Relaxed surfaces of TiNi2O4 (Cmmm)

Miller indices refer to the conventional cell with roughly a = 5.9 Å, b = 8.1 Å, c = 3.0 Å. A slab's termination, or an adsorbate's site, needn't be the most stable one. Unless it was free, the lattice is the bulk crystal's, which may come from another functional.

A (201) slab (8 Ni, 16 O and 4 Ti atoms), relaxed in RPBE with the first 14 atoms held:
28
Lattice="5.9973 0 0 0.0142 5.9973 0 0 0 21.3466" pbc="T T F"
O 2.9 2.893 9.473
O 2.898 0.086 9.612
Ti 1.496 1.492 9.612
Ni 4.495 1.492 9.612
O 0.093 2.898 9.612
Ni 1.503 4.491 9.612
O 0.092 0.092 9.751
O 1.404 1.401 11.596
Ti 0 0 11.735
Ni 2.999 0 11.735
O 4.595 1.406 11.735
Ni 0.007 2.999 11.735
O 1.417 4.591 11.735
O 4.608 4.597 11.874
O 4.318 4.308 7.104
O 4.352 1.586 7.544
Ni 5.922 3.077 7.529
O 1.596 4.348 7.543
Ni 3.091 5.915 7.529
O 1.61 1.605 7.618
Ti 3.062 3.056 7.622
Ti 4.445 4.434 13.725
O 5.898 5.884 13.729
Ni 4.417 1.575 13.818
O 5.911 3.142 13.803
Ni 1.586 4.413 13.818
O 3.156 5.904 13.803
O 3.189 3.181 14.243

A (201) slab (8 Ni, 16 O and 4 Ti atoms), relaxed in RPBE with the first 14 atoms held:
28
Lattice="5.9973 0 0 0.0142 5.9973 0 0 0 21.3466" pbc="T T F"
O 4.318 4.308 5.854
O 4.352 1.586 6.294
Ni 5.922 3.077 6.279
O 1.596 4.348 6.293
Ni 3.091 5.915 6.279
O 1.61 1.605 6.368
Ti 3.062 3.056 6.372
O 2.9 2.893 8.223
O 2.898 0.086 8.362
Ti 1.496 1.492 8.362
Ni 4.495 1.492 8.362
O 0.093 2.898 8.362
Ni 1.503 4.491 8.362
O 0.092 0.092 8.501
O 1.429 1.426 10.374
O 4.582 1.384 10.462
Ni 5.969 3.009 10.454
O 1.395 4.579 10.462
O 4.577 4.566 10.485
Ni 3.023 5.962 10.454
Ti 0.089 0.089 10.599
Ti 4.382 4.371 12.332
Ni 4.344 1.542 12.533
O 5.858 3.111 12.517
Ni 1.553 4.341 12.533
O 5.848 5.835 12.476
O 3.125 5.851 12.517
O 3.129 3.122 12.891

A (201) slab with O added as an adsorbate (8 Ni, 17 O and 4 Ti atoms, net moment 2 μB), relaxed in RPBE with the first 14 atoms held:
29
Lattice="5.9973 0 0 0.0142 5.9973 0 0 0 21.3466" pbc="T T F"
O 4.318 4.308 5.854
O 4.352 1.586 6.294
Ni 5.922 3.077 6.279
O 1.596 4.348 6.293
Ni 3.091 5.915 6.279
O 1.61 1.605 6.368
Ti 3.062 3.056 6.372
O 2.9 2.893 8.223
O 2.898 0.086 8.362
Ti 1.496 1.492 8.362
Ni 4.495 1.492 8.362
O 0.093 2.898 8.362
Ni 1.503 4.491 8.362
O 0.092 0.092 8.501
O 1.418 1.44 10.384
O 4.587 1.373 10.389
O 1.372 4.604 10.36
Ni 5.987 3.016 10.483
Ni 3.002 5.982 10.482
Ti 0.004 0.161 10.59
O 4.539 4.562 10.582
Ti 4.505 4.318 12.403
O 0.028 3.23 12.531
O 5.984 5.728 12.477
O 2.945 5.814 12.517
Ni 1.499 4.493 12.577
O 2.97 3.275 12.901
Ni 2.904 1.473 13.515
O 3.131 1.213 15.141

A (201) slab with O added as an adsorbate (8 Ni, 17 O and 4 Ti atoms), relaxed in RPBE with the first 14 atoms held:
29
Lattice="5.9973 0 0 0.0142 5.9973 0 0 0 21.3466" pbc="T T F"
O 4.318 4.308 5.854
O 4.352 1.586 6.294
Ni 5.922 3.077 6.279
O 1.596 4.348 6.293
Ni 3.091 5.915 6.279
O 1.61 1.605 6.368
Ti 3.062 3.056 6.372
O 2.9 2.893 8.223
O 2.898 0.086 8.362
Ti 1.496 1.492 8.362
Ni 4.495 1.492 8.362
O 0.093 2.898 8.362
Ni 1.503 4.491 8.362
O 0.092 0.092 8.501
O 1.409 1.406 10.337
Ti 0.007 0.008 10.463
O 4.596 1.415 10.476
Ni 5.989 3.022 10.469
O 1.425 4.593 10.475
Ni 3.035 5.983 10.469
O 4.63 4.621 10.653
Ni 4.451 1.547 12.539
O 5.875 3.123 12.483
Ni 1.553 4.451 12.539
O 3.134 5.872 12.483
O 5.939 5.929 12.558
Ti 4.591 4.584 12.684
O 3.095 3.092 12.836
O 3.642 3.638 14.095

A (201) slab (8 Ni, 16 O and 4 Ti atoms), relaxed in RPBE with the first 14 atoms held:
28
Lattice="5.9973 0 0 0.0142 5.9973 0 0 0 21.3466" pbc="T T F"
O 4.318 4.308 5.854
O 4.352 1.586 6.294
Ni 5.922 3.077 6.279
O 1.596 4.348 6.293
Ni 3.091 5.915 6.279
O 1.61 1.605 6.368
Ti 3.062 3.056 6.372
O 2.9 2.893 8.223
O 2.898 0.086 8.362
Ti 1.496 1.492 8.362
Ni 4.495 1.492 8.362
O 0.093 2.898 8.362
Ni 1.503 4.491 8.362
O 0.092 0.092 8.501
O 1.414 1.44 10.39
O 4.575 1.386 10.376
O 1.374 4.616 10.432
Ni 5.983 3.01 10.473
Ni 3.009 5.982 10.467
Ti 5.987 0.166 10.588
O 4.544 4.563 10.582
Ti 4.578 4.336 12.41
O 5.987 3.186 12.54
O 5.901 5.78 12.49
O 2.982 5.87 12.545
Ni 1.511 4.524 12.564
Ni 2.861 1.597 12.993
O 3.016 3.367 13.113

A (201) slab with Cl added as an adsorbate (1 Cl, 8 Ni, 16 O and 4 Ti atoms, net moment 1 μB), relaxed in RPBE with the first 14 atoms held:
29
Lattice="5.9973 0 0 0.0142 5.9973 0 0 0 21.3466" pbc="T T F"
O 4.318 4.308 5.854
O 4.352 1.586 6.294
Ni 5.922 3.077 6.279
O 1.596 4.348 6.293
Ni 3.091 5.915 6.279
O 1.61 1.605 6.368
Ti 3.062 3.056 6.372
O 2.9 2.893 8.223
O 2.898 0.086 8.362
Ti 1.496 1.492 8.362
Ni 4.495 1.492 8.362
O 0.093 2.898 8.362
Ni 1.503 4.491 8.362
O 0.092 0.092 8.501
O 4.568 1.408 10.347
Ni 5.679 3.089 10.328
O 1.475 1.468 10.411
Ni 2.994 0.02 10.527
O 1.407 4.516 10.47
O 4.547 4.695 10.61
Ti 0.031 5.877 10.572
Ni 1.684 2.915 11.865
O 5.798 3.053 12.335
O 5.833 0.118 12.434
O 3.294 0.093 12.528
Ni 4.565 1.584 12.496
O 3.351 3.031 12.682
Ti 4.44 4.637 12.868
Cl 4.76 4.667 15.088

A (201) slab with Cl added as an adsorbate (1 Cl, 8 Ni, 16 O and 4 Ti atoms, net moment 0.9 μB), relaxed in RPBE with the first 14 atoms held:
29
Lattice="5.9973 0 0 0.0142 5.9973 0 0 0 21.3466" pbc="T T F"
O 4.318 4.308 5.854
O 4.352 1.586 6.294
Ni 5.922 3.077 6.279
O 1.596 4.348 6.293
Ni 3.091 5.915 6.279
O 1.61 1.605 6.368
Ti 3.062 3.056 6.372
O 2.9 2.893 8.223
O 2.898 0.086 8.362
Ti 1.496 1.492 8.362
Ni 4.495 1.492 8.362
O 0.093 2.898 8.362
Ni 1.503 4.491 8.362
O 0.092 0.092 8.501
O 1.424 1.443 10.36
Ni 5.914 3.032 10.433
O 1.392 4.572 10.421
Ni 2.998 0.018 10.468
O 4.595 1.4 10.511
O 4.55 4.622 10.51
Ti 0.079 0.098 10.597
Ti 4.333 4.495 12.372
O 0.026 5.684 12.443
O 3.233 0.047 12.494
O 5.75 3.061 12.46
Ni 1.42 4.193 12.506
Ni 4.391 1.618 12.706
O 3.058 3.232 12.756
Cl 4.579 1.431 14.859
